Relaxed point defects in InBO3 (R-3c)

Each is one defect in a periodic cell, named by the atoms that it adds and removes. Nearby atoms may have rearranged, and its site needn't be the most stable one. Unless it was free, the lattice is the bulk crystal's, which may come from another functional.

Be in place of one B atom (B15BeIn16O48, charge -1), relaxed in r2SCAN:
80
Lattice="-4.8409 -8.3846 0 -9.6817 0 0 -4.8409 -2.7949 -10.3409" pbc="T T T"
In -12.099 -6.981 -10.333
In -7.269 -6.99 -10.334
In -14.519 -2.794 -10.338
In -9.676 -2.802 -10.333
B -16.943 -9.781 -9.063
B -12.102 -9.784 -9.063
O -8.637 -9.773 -9.075
O -16.25 -8.589 -9.051
O -11.417 -8.591 -9.081
O -13.832 -6.786 -9.05
B -14.52 -5.59 -9.063
O -6.214 -5.596 -9.08
O -13.825 -4.403 -9.076
O -11.409 -2.586 -9.08
O -6.58 -2.595 -9.076
O -13.481 -9.782 -9.049
O -9.006 -6.794 -9.039
O -11.059 -5.576 -9.04
B -9.681 -5.591 -9.034
O -8.978 -4.406 -9.041
In -14.519 -8.384 -7.751
In -9.704 -8.399 -7.732
In -12.098 -4.166 -7.73
In -7.234 -4.206 -7.73
O -15.173 -9.982 -6.463
O -10.439 -9.866 -6.463
O -7.96 -8.198 -6.462
O -12.81 -8.148 -6.461
O -15.581 -7.021 -6.464
B -12.116 -6.961 -6.463
O -10.741 -6.953 -6.466
B -7.274 -7.011 -6.463
O -12.802 -5.773 -6.463
O -7.97 -5.825 -6.463
O -5.596 -4.107 -6.461
O -10.331 -3.989 -6.462
O -13.007 -2.795 -6.464
B -9.653 -2.793 -6.463
O -8.282 -2.794 -6.464
Be -4.84 -2.794 -6.463
In -12.077 -9.769 -5.195
In -9.682 -5.592 -5.178
In -4.863 -5.578 -5.197
In -12.101 -1.425 -5.195
B -14.521 -8.386 -3.893
B -9.68 -8.384 -3.864
O -6.217 -8.401 -3.886
O -13.846 -7.184 -3.888
O -8.992 -7.19 -3.877
O -11.41 -5.387 -3.876
B -12.102 -4.194 -3.864
O -8.639 -4.195 -3.875
B -7.26 -4.191 -3.864
O -3.795 -4.202 -3.851
O -6.58 -2.996 -3.851
O -8.976 -1.186 -3.887
O -4.145 -1.188 -3.851
O -11.056 -8.382 -3.846
O -6.576 -5.386 -3.846
O -11.409 -3.006 -3.847
In -12.109 -6.986 -2.593
In -7.257 -6.995 -2.597
In -9.674 -2.787 -2.594
In -4.841 -2.796 -2.589
O -12.792 -8.591 -1.304
O -7.95 -8.588 -1.293
O -10.37 -6.781 -1.292
O -5.526 -6.783 -1.302
O -13.144 -5.589 -1.295
B -9.682 -5.588 -1.293
O -8.304 -5.589 -1.294
B -4.84 -5.589 -1.293
O -10.371 -4.395 -1.294
O -5.526 -4.395 -1.283
O -7.949 -2.591 -1.291
O -3.111 -2.588 -1.282
O -10.725 -1.393 -1.304
B -7.26 -1.397 -1.293
O -5.884 -1.4 -1.284
B -2.42 -1.398 -1.293

Be in place of one B atom (B15BeIn16O48, charge +1), loosely relaxed in r2SCAN:
80
Lattice="-4.8409 -8.3846 0 -9.6817 0 0 -4.8409 -2.7949 -10.3409" pbc="T T T"
In -9.676 -11.165 -10.329
O -11.426 -8.587 -9.097
O -13.855 -6.793 -9.066
O -8.964 -6.764 -9.074
B -14.531 -5.593 -9.055
O -11.058 -5.645 -9.124
B -9.689 -5.602 -9.125
O -13.828 -4.416 -9.099
O -9.042 -4.392 -9.119
B -16.956 -9.79 -8.999
O -13.479 -9.804 -9.023
B -12.102 -9.778 -9.022
O -16.268 -8.596 -9.03
O -6.231 -5.585 -9.01
O -11.418 -2.598 -9.021
O -6.549 -2.589 -8.972
O -8.652 -9.814 -8.93
In -12.062 -4.295 -7.853
In -14.526 -8.383 -7.758
In -9.713 -8.288 -7.786
In -7.376 -4.198 -7.848
O -10.566 -9.651 -6.47
B -12.117 -6.965 -6.462
B -7.23 -6.977 -6.452
O -10.74 -6.916 -6.487
O -12.8 -5.78 -6.463
O -7.91 -5.767 -6.48
O -10.387 -4.01 -6.502
O -13.371 -3.207 -6.478
B -9.707 -2.818 -6.474
O -8.322 -2.802 -6.481
Be -5.019 -2.479 -6.488
O -15.257 -10.01 -6.448
O -7.937 -8.168 -6.447
O -12.845 -8.134 -6.437
O -15.54 -6.983 -6.425
O -5.045 -3.991 -6.439
In -9.682 -5.585 -5.166
In -12.165 -9.712 -5.143
In -7.203 -9.691 -5.08
In -14.454 -5.675 -5.071
O -6.542 -3.005 -3.989
O -4.167 -1.213 -3.953
B -9.686 -8.383 -3.903
O -8.974 -7.203 -3.901
O -11.394 -5.374 -3.858
O -6.565 -5.386 -3.905
B -12.095 -4.189 -3.867
O -8.628 -4.185 -3.894
B -7.25 -4.186 -3.924
O -11.411 -2.988 -3.913
O -9.021 -1.21 -3.854
B -14.508 -8.387 -3.805
O -11.055 -8.372 -3.831
O -6.199 -8.345 -3.81
O -13.79 -7.222 -3.802
O -3.784 -4.21 -3.821
In -7.271 -6.96 -2.561
In -9.686 -2.811 -2.574
In -4.858 -2.792 -2.597
In -12.073 -6.976 -2.537
O -12.787 -8.592 -1.269
O -7.954 -8.585 -1.292
O -10.373 -6.767 -1.272
O -5.535 -6.785 -1.272
B -9.689 -5.579 -1.293
O -8.319 -5.583 -1.314
B -4.841 -5.594 -1.278
O -10.376 -4.387 -1.292
O -5.531 -4.403 -1.314
O -7.935 -2.6 -1.337
O -3.108 -2.591 -1.304
O -10.726 -1.401 -1.278
B -7.26 -1.401 -1.305
O -5.881 -1.395 -1.311
B -2.422 -1.396 -1.292
O -13.146 -5.611 -1.243
In -9.702 -8.359 -0.025
In -12.086 -4.198 -0.012
In -7.289 -4.214 -0.049

Be in place of one B atom (B15BeIn16O48, atomic moments summing to 0.9 μB), relaxed in r2SCAN:
80
Lattice="-4.8409 -8.3846 0 -9.6817 0 0 -4.8409 -2.7949 -10.3409" pbc="T T T"
In -14.515 -2.793 -10.338
B -16.938 -9.781 -9.051
B -12.097 -9.786 -9.054
O -11.417 -8.589 -9.075
O -13.821 -6.782 -9.051
B -14.514 -5.591 -9.053
O -11.05 -5.586 -9.055
B -9.674 -5.593 -9.051
O -6.209 -5.6 -9.07
O -8.983 -4.402 -9.051
O -11.401 -2.586 -9.07
O -13.474 -9.791 -9.047
O -8.633 -9.785 -9.044
O -16.25 -8.587 -9.046
O -8.989 -6.787 -9.048
O -13.831 -4.395 -9.043
O -6.564 -2.593 -9.048
In -14.511 -8.385 -7.763
In -9.705 -8.376 -7.757
In -12.071 -4.184 -7.764
In -7.252 -4.217 -7.764
O -15.166 -9.987 -6.455
O -10.433 -9.865 -6.465
O -7.959 -8.205 -6.462
O -12.81 -8.142 -6.453
O -15.576 -7.027 -6.454
B -12.114 -6.955 -6.464
B -7.268 -7.015 -6.464
O -10.738 -6.945 -6.474
O -12.803 -5.763 -6.463
O -7.962 -5.828 -6.473
O -5.583 -4.103 -6.468
O -10.321 -3.994 -6.474
O -13.01 -2.801 -6.462
B -9.645 -2.798 -6.464
O -8.269 -2.794 -6.466
Be -4.842 -2.785 -6.464
In -12.087 -9.751 -5.171
In -9.677 -5.593 -5.163
In -4.855 -5.606 -5.165
In -12.075 -1.411 -5.163
B -14.515 -8.387 -3.877
O -11.048 -8.376 -3.852
B -9.672 -8.385 -3.873
O -6.21 -8.391 -3.877
O -13.833 -7.192 -3.874
O -8.978 -7.194 -3.879
O -11.411 -5.39 -3.876
O -6.573 -5.389 -3.858
B -12.096 -4.194 -3.875
O -8.634 -4.19 -3.882
B -7.256 -4.192 -3.877
O -3.791 -4.187 -3.885
O -11.4 -3.007 -3.857
O -6.565 -3.001 -3.884
O -8.983 -1.193 -3.88
O -4.145 -1.195 -3.879
In -12.096 -6.986 -2.577
In -7.256 -6.986 -2.579
In -9.669 -2.797 -2.58
In -4.838 -2.795 -2.59
O -12.786 -8.59 -1.295
O -7.943 -8.589 -1.293
O -10.364 -6.781 -1.29
O -5.523 -6.783 -1.293
O -13.141 -5.589 -1.295
B -9.676 -5.59 -1.293
O -8.3 -5.59 -1.295
B -4.837 -5.59 -1.293
O -10.364 -4.397 -1.293
O -5.522 -4.395 -1.293
O -7.943 -2.589 -1.291
O -3.105 -2.589 -1.291
O -10.718 -1.395 -1.296
B -7.253 -1.396 -1.293
O -5.877 -1.398 -1.294
B -2.413 -1.399 -1.293
In -9.675 -8.385 -0.007
In -12.097 -4.198 -0.006
In -7.255 -4.192 -0.01

Mg in place of one In atom (B16In15MgO48, charge -1), loosely relaxed in r2SCAN:
80
Lattice="-4.8409 -8.3846 0 -9.6817 0 0 -4.8409 -2.7949 -10.3409" pbc="T T T"
In -9.679 -2.802 -10.34
B -16.968 -9.792 -9.063
O -13.468 -9.796 -9.053
B -12.079 -9.803 -9.063
O -8.649 -9.82 -9.078
O -16.268 -8.593 -9.055
O -13.826 -6.772 -9.053
O -8.993 -6.786 -9.051
B -14.515 -5.564 -9.062
O -11.056 -5.591 -9.051
O -13.859 -4.37 -9.078
O -8.989 -4.402 -9.052
O -6.531 -2.585 -9.078
O -11.428 -8.581 -9.039
B -9.68 -5.592 -9.045
O -6.216 -5.612 -9.035
O -11.394 -2.583 -9.037
In -14.521 -8.388 -7.776
In -9.664 -8.424 -7.794
In -12.137 -4.188 -7.795
In -7.237 -4.166 -7.796
O -15.205 -9.987 -6.464
O -10.372 -9.992 -6.462
O -12.793 -8.181 -6.463
O -7.954 -8.175 -6.462
O -15.564 -6.995 -6.465
B -12.091 -6.992 -6.471
O -10.714 -7.005 -6.478
B -7.262 -6.982 -6.47
O -12.779 -5.795 -6.466
O -7.941 -5.783 -6.475
O -10.384 -3.992 -6.474
O -5.526 -3.991 -6.46
O -13.144 -2.796 -6.463
B -9.686 -2.805 -6.47
O -8.306 -2.807 -6.465
B -4.839 -2.798 -6.464
In -14.518 -5.594 -5.173
In -9.681 -5.593 -5.175
In -12.099 -1.4 -5.174
In -7.262 -1.398 -5.171
B -14.52 -8.387 -3.884
O -11.052 -8.377 -3.882
B -9.673 -8.38 -3.877
O -6.215 -8.389 -3.885
O -13.835 -7.193 -3.888
O -8.974 -7.192 -3.873
O -11.418 -5.402 -3.871
O -6.58 -5.389 -3.882
B -12.098 -4.203 -3.876
O -8.645 -4.182 -3.87
B -7.268 -4.192 -3.876
O -3.796 -4.189 -3.882
O -11.405 -3.01 -3.883
O -6.565 -3.005 -3.885
O -8.989 -1.194 -3.885
O -4.154 -1.198 -3.884
In -12.129 -7.022 -2.557
In -7.219 -7 -2.555
In -9.692 -2.757 -2.554
In -4.837 -2.796 -2.57
O -12.826 -8.6 -1.27
O -7.965 -8.6 -1.31
O -10.369 -6.783 -1.294
O -5.501 -6.815 -1.268
O -13.141 -5.573 -1.312
B -9.679 -5.593 -1.301
O -8.303 -5.595 -1.297
B -4.843 -5.622 -1.285
O -10.366 -4.4 -1.295
O -5.533 -4.415 -1.293
O -7.931 -2.605 -1.309
O -3.091 -2.592 -1.292
O -10.712 -1.364 -1.269
B -7.28 -1.383 -1.285
O -5.891 -1.389 -1.295
B -2.392 -1.392 -1.284
In -12.102 -4.194 -0.001
In -7.26 -4.191 -0.001
Mg -9.678 -0.003 -0.004

Mg in place of one In atom (B16In15MgO48, charge +1), loosely relaxed in r2SCAN:
80
Lattice="-4.8409 -8.3846 0 -9.6817 0 0 -4.8409 -2.7949 -10.3409" pbc="T T T"
In -12.114 -7.043 -10.302
In -9.467 -2.835 -10.329
O -17.849 -10.324 -10.159
B -16.666 -10.015 -9.38
O -16.435 -8.728 -9.06
O -8.933 -4.484 -9.057
O -13.88 -4.382 -9.059
B -12.044 -9.784 -8.995
O -13.426 -9.74 -9.026
O -11.33 -8.599 -8.987
O -8.999 -6.862 -9.025
O -13.853 -6.802 -9.041
B -14.535 -5.584 -9.047
O -11.046 -5.638 -9.019
B -9.669 -5.642 -9.035
O -6.238 -5.634 -9.041
O -11.128 -2.706 -8.99
O -6.544 -2.596 -9.034
In -12.132 -4.224 -7.768
In -14.565 -8.393 -7.736
In -7.234 -4.192 -7.742
In -9.768 -8.253 -7.59
O -13.163 -2.682 -6.638
O -10.401 -9.939 -6.464
O -7.978 -8.16 -6.463
O -15.593 -6.973 -6.476
B -7.283 -6.965 -6.46
O -12.855 -5.771 -6.453
O -7.978 -5.779 -6.451
O -10.397 -3.973 -6.454
B -9.697 -2.787 -6.455
B -4.854 -2.746 -6.512
O -15.209 -9.964 -6.43
O -12.821 -8.162 -6.424
B -12.165 -6.955 -6.4
O -5.529 -3.939 -6.442
O -8.317 -2.798 -6.444
O -10.787 -6.925 -6.348
In -7.28 -9.76 -5.182
In -4.882 -5.563 -5.169
In -12.136 -9.766 -5.135
In -9.675 -5.526 -5.128
O -3.81 -4.118 -3.953
O -6.215 -8.359 -3.897
O -13.845 -7.148 -3.858
O -11.422 -5.322 -3.884
O -6.591 -5.35 -3.883
B -12.118 -4.133 -3.907
O -11.42 -2.948 -3.89
O -4.181 -1.17 -3.882
O -11.084 -8.366 -3.8
B -9.699 -8.354 -3.839
B -14.525 -8.35 -3.84
O -9.015 -7.159 -3.84
O -8.646 -4.156 -3.825
B -7.27 -4.154 -3.849
O -6.59 -2.959 -3.837
O -8.954 -1.135 -3.753
In -7.229 -6.966 -2.587
In -12.096 -6.889 -2.621
In -9.695 -2.789 -2.562
In -4.856 -2.795 -2.584
O -7.909 -8.611 -1.359
O -13.184 -5.503 -1.409
O -5.53 -6.807 -1.265
B -9.7 -5.617 -1.255
O -8.324 -5.621 -1.265
B -4.883 -5.604 -1.316
O -10.385 -4.423 -1.278
O -5.587 -4.398 -1.292
O -3.134 -2.602 -1.312
O -10.723 -1.439 -1.307
B -2.401 -1.438 -1.346
O -10.406 -6.811 -1.206
O -7.965 -2.511 -1.19
O -5.879 -1.347 -1.209
B -7.201 -1.422 -1.056
O -12.828 -8.474 -0.99
In -2.448 -4.199 -0.018
Mg -0.279 -0.134 -0.041

Mg in place of one In atom (B16In15MgO48, atomic moments summing to 0.9 μB), loosely relaxed in r2SCAN:
80
Lattice="-4.8409 -8.3846 0 -9.6817 0 0 -4.8409 -2.7949 -10.3409" pbc="T T T"
In -12.098 -6.989 -10.339
B -16.966 -9.795 -9.063
O -13.468 -9.795 -9.058
B -12.079 -9.804 -9.064
O -8.648 -9.814 -9.081
O -16.265 -8.598 -9.052
O -13.83 -6.771 -9.054
O -8.993 -6.788 -9.055
B -14.515 -5.566 -9.064
O -11.056 -5.588 -9.058
O -6.217 -5.6 -9.051
O -13.856 -4.371 -9.074
O -8.99 -4.401 -9.053
O -6.535 -2.588 -9.082
O -11.425 -8.586 -9.038
B -9.678 -5.594 -9.049
O -11.403 -2.588 -9.039
In -14.516 -8.386 -7.766
In -9.673 -8.414 -7.783
In -12.134 -4.196 -7.781
In -7.241 -4.165 -7.783
O -15.212 -9.988 -6.469
O -10.373 -9.992 -6.465
O -12.79 -8.181 -6.467
O -7.952 -8.178 -6.468
O -15.565 -6.992 -6.47
B -12.093 -6.991 -6.471
O -10.716 -6.999 -6.477
B -7.263 -6.982 -6.472
O -12.784 -5.798 -6.466
O -7.945 -5.785 -6.476
O -10.383 -3.991 -6.476
O -5.524 -3.993 -6.464
O -13.145 -2.792 -6.466
B -9.687 -2.802 -6.471
O -8.308 -2.804 -6.465
B -4.84 -2.798 -6.467
In -14.518 -5.595 -5.173
In -9.683 -5.594 -5.174
In -12.098 -1.399 -5.166
In -7.261 -1.398 -5.174
B -14.519 -8.388 -3.88
O -11.051 -8.381 -3.882
B -9.673 -8.381 -3.876
O -6.213 -8.392 -3.881
O -13.835 -7.193 -3.882
O -8.977 -7.192 -3.872
O -11.415 -5.401 -3.87
O -6.575 -5.387 -3.881
B -12.096 -4.205 -3.874
O -8.642 -4.186 -3.87
B -7.266 -4.193 -3.876
O -3.795 -4.194 -3.877
O -11.408 -3.009 -3.879
O -6.569 -3.003 -3.88
O -8.984 -1.193 -3.882
O -4.15 -1.197 -3.878
In -12.12 -7.02 -2.566
In -7.225 -6.998 -2.57
In -9.692 -2.765 -2.569
In -4.836 -2.797 -2.581
O -12.824 -8.598 -1.265
O -7.957 -8.597 -1.306
O -10.369 -6.784 -1.294
O -5.503 -6.813 -1.275
O -13.142 -5.585 -1.296
B -9.681 -5.592 -1.298
O -8.302 -5.596 -1.291
B -4.844 -5.618 -1.283
O -10.364 -4.397 -1.293
O -5.53 -4.414 -1.294
O -7.934 -2.601 -1.31
O -3.092 -2.587 -1.293
O -10.71 -1.371 -1.265
B -7.28 -1.382 -1.283
O -5.891 -1.392 -1.29
B -2.393 -1.389 -1.284
In -12.102 -4.195 -0.004
Mg -9.68 -0.002 -0.005
In -4.838 -0.004 -0.004

P in place of one O atom (B16In16O47P, charge -1), loosely relaxed in r2SCAN:
80
Lattice="-4.8409 -8.3846 0 -9.6817 0 0 -4.8409 -2.7949 -10.3409" pbc="T T T"
In -12.091 -7.047 -10.307
In -7.286 -7.02 -10.333
O -8.572 -9.661 -9.467
O -11.381 -2.592 -9.253
B -16.903 -9.785 -9.222
O -13.828 -4.473 -9.186
O -11.023 -5.661 -9.074
B -14.534 -5.635 -9.099
O -6.229 -5.625 -9.055
O -8.996 -4.445 -9.069
O -6.531 -2.619 -9.052
O -13.433 -9.796 -9.042
B -12.055 -9.8 -9.023
O -16.224 -8.59 -9.027
O -11.348 -8.623 -9.012
O -13.84 -6.833 -9.049
O -8.958 -6.839 -8.992
B -9.646 -5.657 -9.043
In -12.025 -4.296 -7.861
In -7.299 -4.195 -7.793
In -9.546 -8.548 -7.697
In -14.524 -8.41 -7.724
P -13.103 -2.453 -6.85
B -12.085 -7.023 -6.466
O -10.709 -7.04 -6.493
O -15.555 -6.937 -6.466
O -12.758 -5.819 -6.464
O -10.332 -4.006 -6.456
O -8.292 -2.814 -6.469
O -15.125 -9.967 -6.391
O -10.689 -9.972 -6.415
O -12.83 -8.175 -6.434
B -7.253 -6.892 -6.398
O -7.942 -5.704 -6.445
B -9.659 -2.808 -6.445
B -5.164 -2.772 -6.447
O -7.98 -8.021 -6.255
O -5.73 -4.006 -6.346
In -14.484 -5.569 -5.193
In -9.695 -5.616 -5.198
In -7.402 -1.381 -5.094
In -7.222 -9.727 -5.028
O -11.09 -8.367 -3.86
O -13.825 -7.184 -3.883
O -11.413 -5.382 -3.889
O -6.55 -5.375 -3.86
B -12.086 -4.181 -3.856
O -8.638 -4.213 -3.864
B -7.259 -4.192 -3.863
O -3.783 -4.159 -3.914
B -14.534 -8.351 -3.824
B -9.715 -8.358 -3.81
O -6.224 -8.334 -3.812
O -9.044 -7.15 -3.802
O -11.393 -3.002 -3.754
O -6.606 -2.984 -3.818
O -9.055 -1.185 -3.807
O -4.164 -1.14 -3.742
In -12.098 -6.978 -2.584
In -7.281 -6.947 -2.568
In -4.84 -2.811 -2.58
In -9.653 -2.842 -2.533
O -12.797 -8.642 -1.386
O -13.142 -5.517 -1.428
O -7.907 -8.583 -1.273
O -10.372 -6.788 -1.288
O -5.512 -6.781 -1.34
B -9.692 -5.601 -1.268
O -8.314 -5.596 -1.266
B -4.833 -5.586 -1.332
O -10.375 -4.411 -1.251
O -5.532 -4.4 -1.268
O -7.915 -2.635 -1.28
O -3.121 -2.589 -1.255
O -10.72 -1.423 -1.296
B -7.242 -1.429 -1.314
O -5.868 -1.416 -1.295
B -2.41 -1.413 -1.28
In -9.662 -0.028 -0.044
In -4.782 -0.017 -0.025

P in place of one O atom (B16In16O47P, charge +1), loosely relaxed in r2SCAN:
80
Lattice="-4.8409 -8.3846 0 -9.6817 0 0 -4.8409 -2.7949 -10.3409" pbc="T T T"
O -13.802 -4.445 -9.196
O -11.283 -2.619 -9.162
O -13.407 -9.79 -9.054
O -16.197 -8.599 -9.072
O -8.906 -6.845 -9.054
O -10.977 -5.72 -9.148
B -9.599 -5.663 -9.135
B -14.512 -5.611 -9.102
O -6.207 -5.606 -9.058
O -8.97 -4.449 -9.135
B -12.035 -9.792 -9.041
O -11.337 -8.601 -9.049
O -13.8 -6.798 -9.05
O -6.499 -2.61 -9.046
B -16.72 -9.829 -8.921
O -8.37 -9.943 -8.334
In -11.941 -4.433 -7.896
In -7.328 -4.213 -7.79
In -14.473 -8.36 -7.733
In -9.745 -8.25 -7.646
P -13.105 -2.583 -6.954
O -15.181 -9.958 -6.498
O -10.639 -9.901 -6.508
O -15.591 -6.959 -6.471
B -7.287 -6.932 -6.45
O -7.985 -5.747 -6.47
O -10.328 -3.996 -6.479
B -9.673 -2.783 -6.492
O -8.303 -2.773 -6.493
B -5.217 -2.739 -6.55
O -12.836 -8.144 -6.387
O -8.009 -8.088 -6.388
B -12.171 -6.953 -6.392
O -10.793 -6.894 -6.432
O -12.865 -5.772 -6.443
O -5.764 -3.949 -6.331
In -4.891 -5.582 -5.153
In -7.222 -9.702 -5.08
In -9.689 -5.554 -5.134
In -7.373 -1.382 -5.1
O -3.802 -4.119 -3.987
O -11.091 -8.365 -3.878
B -9.714 -8.364 -3.858
O -6.225 -8.322 -3.853
O -9.028 -7.166 -3.858
O -11.44 -5.368 -3.859
O -6.58 -5.367 -3.853
B -12.106 -4.166 -3.898
O -8.641 -4.18 -3.876
B -7.267 -4.174 -3.868
O -11.396 -2.989 -3.861
B -14.532 -8.335 -3.83
O -13.845 -7.15 -3.824
O -6.605 -2.973 -3.849
O -9.034 -1.157 -3.825
O -4.178 -1.164 -3.844
In -12.095 -6.985 -2.568
In -7.28 -6.974 -2.593
In -9.664 -2.824 -2.594
In -4.866 -2.799 -2.615
O -10.745 -1.47 -1.35
O -12.792 -8.599 -1.265
O -7.918 -8.617 -1.323
O -10.363 -6.795 -1.315
B -9.682 -5.61 -1.305
O -8.304 -5.618 -1.301
B -4.834 -5.629 -1.25
O -10.351 -4.411 -1.291
O -5.508 -4.435 -1.313
O -7.932 -2.61 -1.305
O -3.136 -2.628 -1.317
B -7.251 -1.412 -1.288
O -5.879 -1.402 -1.302
B -2.435 -1.449 -1.343
O -5.542 -6.816 -1.235
O -13.141 -5.672 -1.184
In -9.604 -8.38 -0.075
In -7.266 -4.255 -0.06
In -9.735 -0.119 -0.096
In -12.054 -4.202 -0.033

P in place of one O atom (B16In16O47P, charge +3), loosely relaxed in r2SCAN:
80
Lattice="-4.8409 -8.3846 0 -9.6817 0 0 -4.8409 -2.7949 -10.3409" pbc="T T T"
B -9.607 -5.698 -9.153
O -13.429 -9.757 -9.052
O -16.249 -8.639 -9.055
O -8.92 -6.878 -9.073
O -10.987 -5.718 -9.125
O -8.998 -4.469 -9.097
O -11.158 -2.658 -9.066
B -16.691 -9.902 -9.012
B -12.057 -9.771 -9.022
O -11.35 -8.584 -9.021
O -13.794 -6.645 -8.98
B -14.61 -5.578 -8.996
O -6.268 -5.59 -9.019
O -14.022 -4.201 -9.036
O -6.521 -2.593 -9.032
O -18.146 -10.139 -8.736
P -13.545 -3.129 -7.897
In -14.482 -8.379 -7.739
In -9.744 -8.255 -7.656
In -7.423 -4.24 -7.735
In -11.582 -4.456 -7.627
B -5.279 -2.787 -6.699
O -7.957 -8.263 -6.459
O -15.585 -7.015 -6.455
B -7.277 -7.04 -6.468
O -10.777 -6.845 -6.459
O -8.021 -5.883 -6.476
O -8.263 -2.646 -6.489
O -15.272 -9.985 -6.434
O -10.419 -9.91 -6.388
O -12.799 -8.15 -6.41
B -12.164 -6.944 -6.398
O -12.854 -5.753 -6.419
B -9.618 -2.71 -6.373
O -10.176 -3.969 -6.271
O -5.795 -3.976 -6.334
In -12.136 -9.719 -5.058
In -4.881 -5.613 -5.12
In -7.161 -9.646 -4.997
In -9.643 -5.626 -5.038
O -3.803 -4.119 -3.998
B -9.668 -8.395 -3.868
O -11.036 -8.344 -3.856
O -8.947 -7.223 -3.865
O -6.566 -5.352 -3.863
B -12.112 -4.16 -3.909
B -7.246 -4.158 -3.855
O -11.404 -2.971 -3.904
O -4.15 -1.208 -3.908
B -14.484 -8.333 -3.811
O -6.176 -8.289 -3.787
O -13.781 -7.161 -3.837
O -11.42 -5.348 -3.835
O -8.621 -4.188 -3.841
O -6.603 -2.952 -3.825
O -9.008 -1.167 -3.822
In -12.083 -6.966 -2.551
In -7.28 -6.918 -2.586
In -9.649 -2.829 -2.59
In -4.867 -2.788 -2.613
O -10.762 -1.522 -1.35
O -7.886 -8.604 -1.328
O -10.354 -6.778 -1.299
O -5.587 -6.696 -1.304
B -9.68 -5.589 -1.272
O -8.304 -5.589 -1.27
B -4.843 -5.532 -1.284
O -10.348 -4.389 -1.257
O -5.518 -4.345 -1.291
O -3.169 -2.622 -1.307
B -2.454 -1.463 -1.348
O -5.905 -1.372 -1.313
O -12.803 -8.54 -1.205
O -13.158 -5.619 -1.232
O -7.999 -2.541 -1.192
B -7.276 -1.368 -1.238
In -5.031 -8.383 -0.301
In -9.573 -8.393 -0.094
In -12.074 -4.214 -0.043
In -7.28 -4.215 -0.04

P in place of one O atom (B16In16O47P, atomic moments summing to 0.5 μB), relaxed in r2SCAN:
80
Lattice="-4.8409 -8.3846 0 -9.6817 0 0 -4.8409 -2.7949 -10.3409" pbc="T T T"
O -13.831 -4.451 -9.15
O -11.385 -2.598 -9.178
B -16.918 -9.8 -9.088
O -16.242 -8.602 -9.05
O -11.399 -8.614 -9.057
O -13.835 -6.817 -9.058
O -8.949 -6.825 -9.056
O -11.016 -5.689 -9.139
B -14.531 -5.623 -9.082
B -9.641 -5.649 -9.113
O -9.014 -4.431 -9.106
O -6.573 -2.621 -9.061
O -13.468 -9.799 -9.048
B -12.092 -9.805 -9.044
O -8.62 -9.8 -9.04
O -6.225 -5.62 -9.035
In -11.988 -4.337 -7.942
In -7.348 -4.219 -7.799
In -14.527 -8.396 -7.745
In -9.684 -8.392 -7.741
O -10.61 -9.962 -6.536
B -12.126 -7.003 -6.457
O -10.746 -6.985 -6.485
B -7.284 -6.976 -6.466
O -12.817 -5.818 -6.482
O -7.98 -5.794 -6.483
O -10.303 -4.01 -6.5
P -13.029 -2.798 -6.465
B -9.653 -2.797 -6.462
O -8.282 -2.797 -6.462
B -5.175 -2.794 -6.464
O -15.145 -9.968 -6.425
O -12.825 -8.182 -6.439
O -7.979 -8.157 -6.439
O -15.586 -6.994 -6.441
O -5.772 -4.008 -6.381
In -9.686 -5.579 -5.18
In -4.843 -5.585 -5.186
In -12.189 -9.757 -5.126
In -7.15 -9.644 -4.988
O -11.067 -8.354 -3.889
O -13.792 -7.151 -3.87
O -8.994 -7.159 -3.87
O -11.401 -5.373 -3.878
O -6.557 -5.361 -3.87
O -8.627 -4.176 -3.875
B -7.251 -4.169 -3.881
O -3.779 -4.174 -3.884
O -6.574 -2.97 -3.864
B -9.691 -8.352 -3.846
B -14.483 -8.325 -3.815
O -6.177 -8.287 -3.789
B -12.077 -4.174 -3.839
O -9.015 -1.159 -3.822
O -4.149 -1.14 -3.78
O -11.386 -2.991 -3.747
In -12.082 -6.975 -2.58
In -7.272 -6.935 -2.562
In -4.834 -2.788 -2.582
In -9.647 -2.804 -2.543
O -12.798 -8.599 -1.323
O -7.922 -8.576 -1.293
O -10.362 -6.782 -1.314
O -5.517 -6.78 -1.287
O -13.131 -5.59 -1.295
B -9.69 -5.59 -1.294
O -8.314 -5.59 -1.296
B -4.826 -5.59 -1.294
O -10.363 -4.399 -1.273
O -5.519 -4.401 -1.299
O -7.919 -2.604 -1.294
O -3.114 -2.581 -1.263
O -10.718 -1.405 -1.283
B -7.25 -1.398 -1.305
O -5.877 -1.388 -1.308
B -2.41 -1.399 -1.282
In -9.648 -8.377 -0.043
In -12.081 -4.205 -0.007
In -7.274 -4.245 -0.024
In -9.675 -0.007 -0.002
